Relaxed structures from a DFT study of SiHBr3 adsorbed on Si-terminated tetragonal WSi2(112)

They can include metastable forms and reference structures, such as a clean host or a free molecule. Learned potentials proposed many of the starting structures, and made any amorphous part.

A slab (Br3HSi61W24), relaxed in rev-vdW-DF2 with the first 48 atoms held:
89
Lattice="12.8777 0 0 -3.2607 9.6582 0 0 0 27.5" pbc="T T F"
Si 3.079 3.092 6
Si 9.518 3.092 6
Si -0.154 6.311 6
Si 6.285 6.311 6
Si 3.051 9.531 6
Si 9.49 9.531 6
Si 5.51 2.3 6.67
Si 11.949 2.3 6.67
Si 2.276 5.519 6.67
Si 8.715 5.519 6.67
Si -0.957 8.739 6.67
Si 5.482 8.739 6.67
W 1.479 1.485 7.322
W 7.918 1.485 7.322
W 4.685 4.705 7.322
W 11.124 4.705 7.322
W 1.451 7.924 7.322
W 7.89 7.924 7.322
Si 3.887 0.671 7.973
Si 10.326 0.671 7.973
Si 0.654 3.89 7.973
Si 7.093 3.89 7.973
Si 3.86 7.109 7.973
Si 10.299 7.109 7.973
Si 3.085 3.098 8.643
Si 9.524 3.098 8.643
Si -0.148 6.317 8.643
Si 6.29 6.317 8.643
Si 3.057 9.537 8.643
Si 9.496 9.537 8.643
W 5.493 2.283 9.294
W 11.932 2.283 9.294
W 2.26 5.503 9.294
W 8.699 5.503 9.294
W -0.973 8.722 9.294
W 5.465 8.722 9.294
Si 1.462 1.468 9.946
Si 7.901 1.468 9.946
Si 4.668 4.688 9.946
Si 11.107 4.688 9.946
Si 1.435 7.907 9.946
Si 7.874 7.907 9.946
Si 3.893 0.676 10.616
Si 10.332 0.676 10.616
Si 0.66 3.896 10.616
Si 7.099 3.896 10.616
Si 3.866 7.115 10.616
Si 10.304 7.115 10.616
W 3.076 3.09 11.272
W 9.517 3.089 11.272
W -0.157 6.309 11.271
W 6.283 6.31 11.27
W 3.05 9.529 11.272
W 9.488 9.528 11.271
Si 5.502 2.301 11.876
Si 11.944 2.298 11.882
Si 2.272 5.517 11.883
Si 8.711 5.519 11.877
Si -0.963 8.738 11.881
Si 5.478 8.737 11.883
Si 1.465 1.457 12.765
Si 7.905 1.454 12.758
Si 4.67 4.678 12.764
Si 11.11 4.674 12.764
Si 1.436 7.895 12.761
Si 7.877 7.898 12.762
W 3.917 0.703 13.176
W 10.355 0.702 13.18
W 0.684 3.923 13.178
W 7.124 3.922 13.169
W 3.89 7.144 13.174
W 10.328 7.142 13.179
Si 3.089 3.056 13.891
Si 9.524 3.052 13.89
Si -0.147 6.274 13.887
Si 6.297 6.277 13.88
Si 3.057 9.487 13.89
Si 9.499 9.493 13.887
Si -0.736 2.221 14.39
Si 5.713 2.212 14.371
Si 8.903 5.438 14.38
Si 2.449 5.456 14.393
Si -0.765 8.663 14.388
Si 5.662 8.664 14.395
H 5.06 5.032 15.874
Si 5.204 4.812 17.333
Br 4.378 2.81 17.842
Br 7.36 4.899 17.863
Br 4.09 6.395 18.41

A slab (Br3HSi61W24), relaxed in rev-vdW-DF2 with the first 48 atoms held:
89
Lattice="12.8777 0 0 -3.2607 9.6582 0 0 0 27.5" pbc="T T F"
Si 3.079 3.092 6
Si 9.518 3.092 6
Si -0.154 6.311 6
Si 6.285 6.311 6
Si 3.051 9.531 6
Si 9.49 9.531 6
Si 5.51 2.3 6.67
Si 11.949 2.3 6.67
Si 2.276 5.519 6.67
Si 8.715 5.519 6.67
Si -0.957 8.739 6.67
Si 5.482 8.739 6.67
W 1.479 1.485 7.322
W 7.918 1.485 7.322
W 4.685 4.705 7.322
W 11.124 4.705 7.322
W 1.451 7.924 7.322
W 7.89 7.924 7.322
Si 3.887 0.671 7.973
Si 10.326 0.671 7.973
Si 0.654 3.89 7.973
Si 7.093 3.89 7.973
Si 3.86 7.109 7.973
Si 10.299 7.109 7.973
Si 3.085 3.098 8.643
Si 9.524 3.098 8.643
Si -0.148 6.317 8.643
Si 6.29 6.317 8.643
Si 3.057 9.537 8.643
Si 9.496 9.537 8.643
W 5.493 2.283 9.294
W 11.932 2.283 9.294
W 2.26 5.503 9.294
W 8.699 5.503 9.294
W -0.973 8.722 9.294
W 5.465 8.722 9.294
Si 1.462 1.468 9.946
Si 7.901 1.468 9.946
Si 4.668 4.688 9.946
Si 11.107 4.688 9.946
Si 1.435 7.907 9.946
Si 7.874 7.907 9.946
Si 3.893 0.676 10.616
Si 10.332 0.676 10.616
Si 0.66 3.896 10.616
Si 7.099 3.896 10.616
Si 3.866 7.115 10.616
Si 10.304 7.115 10.616
W 3.078 3.088 11.275
W 9.515 3.09 11.27
W -0.157 6.31 11.273
W 6.283 6.308 11.27
W 3.049 9.53 11.27
W 9.488 9.528 11.27
Si 5.505 2.298 11.885
Si 11.942 2.298 11.882
Si 2.269 5.521 11.867
Si 8.71 5.518 11.884
Si -0.962 8.738 11.884
Si 5.479 8.739 11.881
Si 1.464 1.455 12.761
Si 7.904 1.457 12.763
Si 4.676 4.675 12.76
Si 11.108 4.675 12.763
Si 1.436 7.897 12.763
Si 7.876 7.894 12.765
W 3.918 0.703 13.181
W 10.356 0.703 13.179
W 0.682 3.922 13.17
W 7.123 3.923 13.18
W 3.891 7.145 13.167
W 10.328 7.143 13.18
Si 3.082 3.048 13.894
Si 9.528 3.053 13.885
Si -0.146 6.267 13.892
Si 6.291 6.275 13.885
Si 3.062 9.49 13.885
Si 9.499 9.492 13.886
Si 2.478 5.435 14.349
Si -0.729 2.219 14.391
Si 5.704 2.217 14.395
Si 8.907 5.44 14.394
Si -0.759 8.654 14.393
Si 5.668 8.661 14.389
Br 5.148 5.213 17.262
Br 1.566 4.821 17.646
Br 3.001 8.154 17.572
Si 3.328 6.057 18.208
H 3.483 6.018 19.679

A slab (Br3HSi61W24), relaxed in rev-vdW-DF2 with the first 48 atoms held:
89
Lattice="12.8777 0 0 -3.2607 9.6582 0 0 0 27.5" pbc="T T F"
Si 3.079 3.092 6
Si 9.518 3.092 6
Si -0.154 6.311 6
Si 6.285 6.311 6
Si 3.051 9.531 6
Si 9.49 9.531 6
Si 5.51 2.3 6.67
Si 11.949 2.3 6.67
Si 2.276 5.519 6.67
Si 8.715 5.519 6.67
Si -0.957 8.739 6.67
Si 5.482 8.739 6.67
W 1.479 1.485 7.322
W 7.918 1.485 7.322
W 4.685 4.705 7.322
W 11.124 4.705 7.322
W 1.451 7.924 7.322
W 7.89 7.924 7.322
Si 3.887 0.671 7.973
Si 10.326 0.671 7.973
Si 0.654 3.89 7.973
Si 7.093 3.89 7.973
Si 3.86 7.109 7.973
Si 10.299 7.109 7.973
Si 3.085 3.098 8.643
Si 9.524 3.098 8.643
Si -0.148 6.317 8.643
Si 6.29 6.317 8.643
Si 3.057 9.537 8.643
Si 9.496 9.537 8.643
W 5.493 2.283 9.294
W 11.932 2.283 9.294
W 2.26 5.503 9.294
W 8.699 5.503 9.294
W -0.973 8.722 9.294
W 5.465 8.722 9.294
Si 1.462 1.468 9.946
Si 7.901 1.468 9.946
Si 4.668 4.688 9.946
Si 11.107 4.688 9.946
Si 1.435 7.907 9.946
Si 7.874 7.907 9.946
Si 3.893 0.676 10.616
Si 10.332 0.676 10.616
Si 0.66 3.896 10.616
Si 7.099 3.896 10.616
Si 3.866 7.115 10.616
Si 10.304 7.115 10.616
W 3.077 3.089 11.274
W 9.516 3.088 11.27
W -0.157 6.309 11.272
W 6.282 6.308 11.268
W 3.05 9.528 11.273
W 9.488 9.529 11.271
Si 5.502 2.301 11.874
Si 11.943 2.299 11.882
Si 2.272 5.518 11.873
Si 8.712 5.519 11.88
Si -0.963 8.739 11.882
Si 5.478 8.737 11.881
Si 1.465 1.458 12.765
Si 7.908 1.454 12.756
Si 4.672 4.676 12.762
Si 11.108 4.674 12.764
Si 1.434 7.896 12.757
Si 7.877 7.895 12.763
W 3.917 0.702 13.177
W 10.356 0.703 13.179
W 0.682 3.923 13.176
W 7.126 3.924 13.174
W 3.89 7.144 13.176
W 10.327 7.142 13.18
Si 3.09 3.057 13.893
Si 9.526 3.052 13.888
Si -0.151 6.275 13.888
Si 6.296 6.273 13.879
Si 3.058 9.481 13.892
Si 9.499 9.494 13.888
Si -0.736 2.222 14.389
Si 5.731 2.197 14.364
Si 8.908 5.436 14.388
Si 2.438 5.463 14.367
Si -0.767 8.665 14.389
Si 5.679 8.655 14.388
H 4.913 4.8 15.851
Si 5.024 4.884 17.325
Br 6.544 6.42 17.837
Br 5.636 2.902 18.116
Br 3.047 5.452 18.163

A slab (Br3HSi61W24), relaxed in rev-vdW-DF2 with the first 48 atoms held:
89
Lattice="12.8777 0 0 -3.2607 9.6582 0 0 0 27.5" pbc="T T F"
Si 3.079 3.092 6
Si 9.518 3.092 6
Si -0.154 6.311 6
Si 6.285 6.311 6
Si 3.051 9.531 6
Si 9.49 9.531 6
Si 5.51 2.3 6.67
Si 11.949 2.3 6.67
Si 2.276 5.519 6.67
Si 8.715 5.519 6.67
Si -0.957 8.739 6.67
Si 5.482 8.739 6.67
W 1.479 1.485 7.322
W 7.918 1.485 7.322
W 4.685 4.705 7.322
W 11.124 4.705 7.322
W 1.451 7.924 7.322
W 7.89 7.924 7.322
Si 3.887 0.671 7.973
Si 10.326 0.671 7.973
Si 0.654 3.89 7.973
Si 7.093 3.89 7.973
Si 3.86 7.109 7.973
Si 10.299 7.109 7.973
Si 3.085 3.098 8.643
Si 9.524 3.098 8.643
Si -0.148 6.317 8.643
Si 6.29 6.317 8.643
Si 3.057 9.537 8.643
Si 9.496 9.537 8.643
W 5.493 2.283 9.294
W 11.932 2.283 9.294
W 2.26 5.503 9.294
W 8.699 5.503 9.294
W -0.973 8.722 9.294
W 5.465 8.722 9.294
Si 1.462 1.468 9.946
Si 7.901 1.468 9.946
Si 4.668 4.688 9.946
Si 11.107 4.688 9.946
Si 1.435 7.907 9.946
Si 7.874 7.907 9.946
Si 3.893 0.676 10.616
Si 10.332 0.676 10.616
Si 0.66 3.896 10.616
Si 7.099 3.896 10.616
Si 3.866 7.115 10.616
Si 10.304 7.115 10.616
W 3.078 3.089 11.27
W 9.515 3.091 11.273
W -0.157 6.31 11.269
W 6.283 6.309 11.27
W 3.049 9.529 11.27
W 9.49 9.527 11.275
Si 5.505 2.299 11.884
Si 11.941 2.302 11.867
Si 2.273 5.52 11.881
Si 8.71 5.518 11.883
Si -0.961 8.736 11.885
Si 5.476 8.737 11.883
Si 1.47 1.456 12.759
Si 7.902 1.456 12.763
Si 4.67 4.675 12.766
Si 11.109 4.678 12.766
Si 1.437 7.896 12.764
Si 7.875 7.894 12.761
W 3.917 0.703 13.18
W 10.354 0.702 13.17
W 0.686 3.925 13.166
W 7.123 3.923 13.18
W 3.889 7.142 13.179
W 10.329 7.142 13.181
Si 9.527 3.049 13.892
Si 3.086 3.057 13.885
Si -0.143 6.273 13.884
Si 6.293 6.274 13.886
Si 3.062 9.492 13.885
Si 9.492 9.487 13.893
Si -0.729 2.216 14.35
Si 5.7 2.221 14.394
Si 2.455 5.446 14.39
Si 8.909 5.437 14.391
Si -0.769 8.663 14.398
Si 5.679 8.66 14.392
Br -0.995 5.056 17.347
Br 1.785 2.68 17.486
Br 11.237 1.502 17.641
Si -0.258 3.15 18.207
H -0.233 3.264 19.681

A slab (Br3HSi61W24), relaxed in rev-vdW-DF2 with the first 48 atoms held:
89
Lattice="12.8777 0 0 -3.2607 9.6582 0 0 0 27.5" pbc="T T F"
Si 3.079 3.092 6
Si 9.518 3.092 6
Si -0.154 6.311 6
Si 6.285 6.311 6
Si 3.051 9.531 6
Si 9.49 9.531 6
Si 5.51 2.3 6.67
Si 11.949 2.3 6.67
Si 2.276 5.519 6.67
Si 8.715 5.519 6.67
Si -0.957 8.739 6.67
Si 5.482 8.739 6.67
W 1.479 1.485 7.322
W 7.918 1.485 7.322
W 4.685 4.705 7.322
W 11.124 4.705 7.322
W 1.451 7.924 7.322
W 7.89 7.924 7.322
Si 3.887 0.671 7.973
Si 10.326 0.671 7.973
Si 0.654 3.89 7.973
Si 7.093 3.89 7.973
Si 3.86 7.109 7.973
Si 10.299 7.109 7.973
Si 3.085 3.098 8.643
Si 9.524 3.098 8.643
Si -0.148 6.317 8.643
Si 6.29 6.317 8.643
Si 3.057 9.537 8.643
Si 9.496 9.537 8.643
W 5.493 2.283 9.294
W 11.932 2.283 9.294
W 2.26 5.503 9.294
W 8.699 5.503 9.294
W -0.973 8.722 9.294
W 5.465 8.722 9.294
Si 1.462 1.468 9.946
Si 7.901 1.468 9.946
Si 4.668 4.688 9.946
Si 11.107 4.688 9.946
Si 1.435 7.907 9.946
Si 7.874 7.907 9.946
Si 3.893 0.676 10.616
Si 10.332 0.676 10.616
Si 0.66 3.896 10.616
Si 7.099 3.896 10.616
Si 3.866 7.115 10.616
Si 10.304 7.115 10.616
W 3.078 3.089 11.272
W 9.515 3.09 11.272
W -0.156 6.309 11.27
W 6.282 6.309 11.271
W 3.05 9.528 11.271
W 9.489 9.528 11.272
Si 5.505 2.298 11.882
Si 11.941 2.301 11.874
Si 2.272 5.519 11.877
Si 8.711 5.517 11.883
Si -0.961 8.737 11.883
Si 5.476 8.738 11.881
Si 1.467 1.454 12.756
Si 7.904 1.456 12.764
Si 4.671 4.673 12.763
Si 11.109 4.677 12.763
Si 1.439 7.898 12.762
Si 7.875 7.894 12.759
W 3.917 0.702 13.18
W 10.355 0.703 13.176
W 0.686 3.923 13.17
W 7.122 3.923 13.178
W 3.89 7.142 13.179
W 10.329 7.144 13.174
Si 3.085 3.05 13.89
Si 9.527 3.055 13.892
Si -0.142 6.276 13.88
Si 6.292 6.273 13.887
Si 3.06 9.492 13.887
Si 9.496 9.485 13.891
Si -0.719 2.207 14.367
Si 5.706 2.219 14.39
Si 2.47 5.435 14.38
Si 8.891 5.453 14.392
Si -0.772 8.66 14.395
Si 5.678 8.66 14.388
H -1.394 5.014 15.876
Si -1.234 4.79 17.332
Br 10.935 2.74 17.826
Br 0.914 4.996 17.859
Br 10.441 6.294 18.427
